Relaxed structures: Sc2Sn3Bi

One point defect at a time was put into Sc2Sn3Bi: Bi-on-Sc antisite; Sc interstitial. The perfect cell has 24 atoms. Its lattice was held, and the atoms relaxed.

Sc2Sn3Bi (I41/amd), relaxed in r2SCAN:
{"group": "I4_1/amd", "origin": 2, "cell": {"a": 4.314, "c": 31.787}, "sites": [["Bi", "4a", 0, 0.25, 0.875], ["Sc", "8e", 0, 0.25, 0.0491], ["Sn", "4b", 0, 0.25, 0.375], ["Sn", "8e", 0, 0.25, 0.2184]]}

Sc2Sn3Bi (I41/amd), relaxed in PBEsol:
{"group": "I4_1/amd", "origin": 2, "cell": {"a": 4.294, "c": 31.038}, "sites": [["Bi", "4a", 0, 0.25, 0.875], ["Sc", "8e", 0, 0.25, 0.0482], ["Sn", "4b", 0, 0.25, 0.375], ["Sn", "8e", 0, 0.25, 0.2174]]}

A neutral Bi-on-Sc antisite in Sc2Sn3Bi (I41/amd), 24-atom cell, relaxed in r2SCAN:
24
Lattice="-4.3143 4.3143 0 -4.3143 -4.3143 0 2.1572 2.1572 15.8937" pbc="T T T"
Sn -2.157 -2.157 0.029
Bi -4.314 0 0.044
Bi 0 0 0.014
Sn -2.157 2.157 0.013
Sc -4.334 -2.176 2.424
Sc -4.295 2.176 2.424
Sn -6.461 0.015 2.936
Sn -2.167 -0.015 2.936
Sn -2.157 -2.157 4.947
Sn -2.157 2.157 4.945
Sc -4.314 0 5.415
Sc 0 0 5.417
Sn -2.153 0.174 7.729
Sn -2.161 4.141 7.729
Bi -4.184 -2.154 7.907
Bi -4.445 2.154 7.907
Sc -2.157 2.157 10.238
Sn -4.314 0 10.849
Sn 0 0 10.843
Bi -2.157 -2.157 10.995
Sn -2.156 0.192 13.072
Sn -2.159 4.123 13.072
Sc -4.411 2.157 13.526
Sc 0.097 2.158 13.526

A neutral Bi-on-Sc antisite in Sc2Sn3Bi (I41/amd), 24-atom cell, relaxed in PBEsol:
24
Lattice="-4.294 4.294 0 -4.294 -4.294 0 2.147 2.147 15.5191" pbc="T T T"
Sn -2.147 -2.147 0.032
Bi -4.294 0 0.042
Bi 0 0 0.013
Sn -2.147 2.147 0.014
Sc -4.317 -2.167 2.396
Sc -4.271 2.167 2.396
Sn -6.431 0.016 2.84
Sn -2.157 -0.016 2.84
Sn -2.147 -2.147 4.863
Sn -2.147 2.147 4.866
Sc -4.294 0 5.277
Sc 0 0 5.279
Sn -2.142 0.196 7.578
Sn -2.152 4.098 7.578
Bi -4.137 -2.143 7.716
Bi -4.451 2.143 7.716
Sc -2.147 2.147 10.038
Sn 0 0 10.549
Sn -4.294 0 10.554
Bi -2.147 -2.147 10.692
Sn -2.146 0.181 12.787
Sn -2.148 4.113 12.787
Sc -4.385 2.148 13.169
Sc 0.091 2.146 13.169

A neutral Sc interstitial in Sc2Sn3Bi (I41/amd), 24-atom cell, relaxed in r2SCAN:
25
Lattice="-4.3143 4.3143 0 -4.3143 -4.3143 0 2.1572 2.1572 15.8937" pbc="T T T"
Sc -4.339 2.254 2.096
Sc -4.538 -2.057 2.193
Sn -2.307 -0.19 2.829
Sn -6.585 0.387 2.799
Sn -2.411 2.279 4.271
Sc -0.332 -0.275 5.145
Sn -2.802 -2.102 5.233
Sc -4.528 0.534 5.258
Sc -1.244 2.284 6.698
Sn -2.388 -0.028 7.806
Bi -3.999 2.748 7.914
Sn -5.547 0.246 8.225
Bi 0.567 1.763 8.64
Sc -1.982 2.205 10.38
Sc -6.044 2.239 10.55
Sn -4.056 -0.001 10.952
Sn -4.122 4.372 11.099
Sn -1.99 0.069 13.01
Sn -1.975 4.399 12.961
Sc -4.156 2.203 13.443
Sc 0.104 2.244 13.451
Sn 0.002 0.078 15.735
Bi -2.159 -2.055 15.779
Sn -4.353 0.08 15.761
Bi -2.159 2.209 15.792

A neutral Sc interstitial in Sc2Sn3Bi (I41/amd), 24-atom cell, relaxed in PBEsol:
25
Lattice="-4.294 4.294 0 -4.294 -4.294 0 2.147 2.147 15.5191" pbc="T T T"
Sc -4.36 2.256 2.054
Sc -4.543 -2.049 2.203
Sn -2.309 -0.169 2.708
Sn -6.57 0.383 2.693
Sn -2.462 2.273 4.158
Sn -2.776 -2.078 5.118
Sc -0.34 -0.248 5.054
Sc -4.519 0.516 5.147
Sc -1.284 2.274 6.515
Sn -2.315 -0.012 7.722
Bi -3.973 2.712 7.759
Sn -5.518 0.21 8.058
Bi 0.57 1.731 8.36
Sc -1.94 2.188 10.155
Sc -6.021 2.231 10.289
Sn -4.023 0.005 10.683
Sn -4.082 4.343 10.8
Sn -1.96 0.069 12.721
Sn -1.963 4.378 12.689
Sc -4.123 2.181 13.084
Sc 0.124 2.244 13.099
Bi -2.139 -2.027 15.404
Sn -4.338 0.076 15.401
Sn 0.015 0.086 15.351
Bi -2.15 2.19 15.42
